Relaxed point defects in BaSiN2 (Cmce)

Each is one defect in a periodic cell, named by the atoms that it adds and removes. Nearby atoms may have rearranged, and its site needn't be the most stable one. Unless it was free, the lattice is the bulk crystal's, which may come from another functional.

B in place of one Si atom (BBa16N32Si15, charge -1), loosely relaxed in r2SCAN:
64
Lattice="-2.806 5.7224 -7.5945 -2.806 -5.7224 -7.5945 -11.2239 0 0" pbc="T T T"
B -5.611 0.529 -14.121
Si -11.221 0.559 -14.125
N -6.927 0.98 -13.353
N -15.513 0.97 -13.344
N -12.64 1.083 -13.29
N -9.8 1.097 -13.303
Si -14.09 0.534 -12.496
Si -8.352 0.544 -12.511
Ba -5.607 -1.773 -11.98
N -14.004 -1.176 -11.989
N -8.437 -1.165 -11.999
Ba -11.228 -1.894 -11.885
Ba -5.613 1.852 -10.992
Ba -11.213 1.849 -10.92
N -14.062 1.154 -10.814
N -8.382 1.167 -10.831
Si -14.028 -0.556 -10.331
Si -8.414 -0.538 -10.345
N -12.624 -1.077 -9.487
N -7.02 -1.079 -9.498
N -4.199 -1.108 -9.493
N -9.818 -1.044 -9.492
Si -5.604 -0.563 -8.672
Si -11.226 -0.546 -8.648
N -8.423 -4.566 -8.204
N -11.229 1.169 -8.194
N -5.602 1.153 -8.214
N -14.021 -4.551 -8.098
Ba -5.55 -3.871 -8.063
Ba -14.036 1.905 -8.1
Ba -8.405 1.89 -8.102
Ba -11.283 -3.879 -8.047
Ba -2.803 -1.973 -7.067
Ba -8.415 -1.895 -7.123
Ba -11.251 3.855 -7.095
Ba -5.578 3.858 -7.108
N -5.608 -1.16 -6.994
N -11.221 -1.146 -6.976
N -8.412 4.566 -6.989
N -2.806 4.624 -6.955
Si -11.223 0.571 -6.52
Si -5.606 0.556 -6.542
N -12.622 1.117 -5.688
N -9.817 1.102 -5.686
N -7.012 1.082 -5.704
N -4.206 1.1 -5.706
Si -8.413 0.555 -4.86
Si -2.804 0.573 -4.864
N -8.422 -1.16 -4.397
N -2.794 -1.147 -4.404
Ba -11.211 -1.866 -4.252
Ba -5.62 -1.872 -4.289
Ba -5.58 1.908 -3.294
N -8.401 1.156 -3.191
N -2.818 1.164 -3.195
Ba -11.247 1.875 -3.245
Si -8.418 -0.554 -2.722
Si -2.799 -0.547 -2.729
N -9.826 -1.053 -1.879
N -7.011 -1.109 -1.901
N -4.21 -1.089 -1.906
N -1.388 -1.036 -1.884
Si -5.612 -0.556 -1.066
Si -11.218 -0.498 -0.983

B in place of one Si atom (BBa16N32Si15, charge +1, atomic moments summing to 1.4 μB), loosely relaxed in r2SCAN:
64
Lattice="-2.806 5.7224 -7.5945 -2.806 -5.7224 -7.5945 -11.2239 0 0" pbc="T T T"
Si -11.221 0.548 -14.133
B -5.582 0.518 -14.118
N -15.508 0.938 -13.367
N -6.914 0.87 -13.382
N -12.643 1.07 -13.306
N -9.784 1.07 -13.325
Si -14.069 0.519 -12.493
Si -8.374 0.502 -12.509
N -14.005 -1.181 -11.991
N -8.443 -1.19 -11.997
Ba -11.225 -1.883 -11.865
Ba -5.607 -1.807 -11.919
N -8.343 1.155 -10.862
Ba -11.213 1.853 -10.904
Ba -5.611 1.896 -10.902
N -14.082 1.156 -10.833
Si -14.033 -0.559 -10.333
Si -8.402 -0.555 -10.343
N -7.009 -1.095 -9.503
N -4.201 -1.111 -9.498
N -12.623 -1.048 -9.487
N -9.813 -1.017 -9.488
Si -5.602 -0.566 -8.67
Si -11.224 -0.523 -8.647
N -8.424 -4.569 -8.204
N -11.23 1.188 -8.186
N -5.601 1.15 -8.213
Ba -11.209 -3.831 -8.104
Ba -5.62 -3.832 -8.133
Ba -14.025 1.875 -8.086
Ba -8.419 1.852 -8.108
N -14.031 -4.556 -8.033
Ba -8.413 -1.862 -7.103
Ba -2.801 -1.925 -7.077
Ba -11.186 3.841 -7.07
Ba -5.649 3.828 -7.089
N -5.606 -1.169 -6.998
N -11.219 -1.137 -6.98
N -8.414 4.556 -6.998
N -2.793 4.661 -6.953
Si -5.606 0.545 -6.54
Si -11.224 0.579 -6.516
N -12.622 1.122 -5.682
N -9.823 1.118 -5.68
N -7.018 1.068 -5.712
N -4.204 1.086 -5.71
Si -8.42 0.565 -4.859
Si -2.803 0.572 -4.863
N -8.446 -1.152 -4.379
N -2.782 -1.147 -4.389
Ba -11.212 -1.869 -4.282
Ba -5.626 -1.864 -4.29
Ba -11.244 1.892 -3.302
Ba -5.593 1.887 -3.328
N -8.401 1.17 -3.189
N -2.822 1.172 -3.194
Si -8.412 -0.535 -2.718
Si -2.815 -0.533 -2.728
N -7.019 -1.104 -1.897
N -4.21 -1.095 -1.901
N -9.825 -0.998 -1.843
N -1.41 -1.007 -1.845
Si -5.614 -0.563 -1.075
Si -11.232 -0.492 -1.02

B in place of one Si atom (BBa16N32Si15, atomic moments summing to 0.7 μB), loosely relaxed in r2SCAN:
64
Lattice="-2.806 5.7224 -7.5945 -2.806 -5.7224 -7.5945 -11.2239 0 0" pbc="T T T"
B -5.599 0.547 -14.137
Si -11.224 0.558 -14.131
N -15.514 0.914 -13.357
N -6.928 0.881 -13.369
N -12.646 1.072 -13.3
N -9.798 1.083 -13.312
Si -14.08 0.525 -12.493
Si -8.372 0.519 -12.507
N -14.004 -1.18 -11.986
N -8.448 -1.182 -11.994
Ba -11.231 -1.887 -11.87
Ba -5.612 -1.781 -11.925
Ba -5.615 1.854 -10.964
Ba -11.213 1.845 -10.92
N -14.071 1.157 -10.823
N -8.375 1.162 -10.843
Si -14.031 -0.552 -10.33
Si -8.415 -0.543 -10.341
N -12.627 -1.058 -9.481
N -7.015 -1.077 -9.504
N -4.204 -1.105 -9.497
N -9.818 -1.038 -9.486
Si -5.606 -0.56 -8.668
Si -11.225 -0.535 -8.642
N -8.425 -4.57 -8.206
N -11.231 1.181 -8.187
N -5.6 1.157 -8.212
N -14.023 -4.526 -8.081
Ba -11.268 -3.86 -8.061
Ba -5.569 -3.861 -8.079
Ba -14.04 1.879 -8.109
Ba -8.408 1.868 -8.105
Ba -8.41 -1.885 -7.12
Ba -2.801 -1.922 -7.087
Ba -11.176 3.846 -7.068
Ba -5.651 3.839 -7.092
N -5.606 -1.158 -6.994
N -11.222 -1.136 -6.972
N -8.412 4.561 -6.993
N -2.798 4.682 -6.973
Si -11.225 0.581 -6.512
Si -5.605 0.558 -6.538
N -12.626 1.132 -5.685
N -9.823 1.118 -5.676
N -7.013 1.081 -5.702
N -4.204 1.103 -5.707
Si -8.418 0.566 -4.856
Si -2.804 0.578 -4.861
N -8.439 -1.15 -4.384
N -2.786 -1.145 -4.397
Ba -11.213 -1.868 -4.263
Ba -5.629 -1.859 -4.285
Ba -11.246 1.902 -3.272
Ba -5.583 1.903 -3.299
N -8.402 1.164 -3.184
N -2.818 1.168 -3.19
Si -8.414 -0.543 -2.714
Si -2.81 -0.542 -2.727
N -7.014 -1.111 -1.897
N -4.211 -1.098 -1.903
N -9.825 -1.032 -1.857
N -1.4 -1.02 -1.861
Si -5.612 -0.558 -1.071
Si -11.224 -0.45 -1.033
